Relaxed structures: WSe2 on ZrS2

In the stack, the two sheets are strained by up to about 3% to share a cell.

The stack (S14Se18W9Zr7), relaxed in r2SCAN+rVV10:
48
Lattice="9.8231 0 0 -4.9116 8.5071 0 0 0 23.6485" pbc="T T F"
S 4.208 0.812 7.015
S 0.702 2.024 7.014
S 7.016 3.238 7.015
S 3.51 4.457 7.015
S 0 5.671 7.016
S -3.51 6.887 7.015
S 2.808 8.104 7.015
Zr 0 0 8.442
Zr 6.315 1.216 8.442
Zr 2.806 2.43 8.442
Zr -0.701 3.644 8.442
Zr 5.613 4.861 8.442
Zr 2.106 6.077 8.441
Zr -1.404 7.291 8.441
S 2.106 0.406 9.87
S 8.422 1.621 9.873
S 4.913 2.836 9.871
S 1.399 4.046 9.868
S -2.109 5.271 9.866
S 4.208 6.481 9.871
S 0.707 7.696 9.861
Se 0.312 2.061 13.298
Se 3.582 2.06 13.3
Se 6.856 2.061 13.3
Se -1.323 4.894 13.306
Se 1.95 4.9 13.305
Se 5.222 4.895 13.298
Se -2.965 7.727 13.303
Se 0.306 7.732 13.311
Se 3.582 7.734 13.301
W 0.31 0.17 14.98
W 3.582 0.17 14.983
W 6.858 0.171 14.982
W -1.327 3.004 14.981
W 1.948 3.006 14.981
W 5.221 3.006 14.98
W -2.964 5.839 14.982
W 0.311 5.841 14.985
W 3.586 5.843 14.981
Se 0.311 2.06 16.659
Se 3.585 2.061 16.66
Se 6.859 2.061 16.659
Se -1.327 4.895 16.661
Se 1.949 4.896 16.66
Se 5.222 4.896 16.659
Se -2.965 7.732 16.66
Se 0.31 7.733 16.662
Se 3.585 7.733 16.659
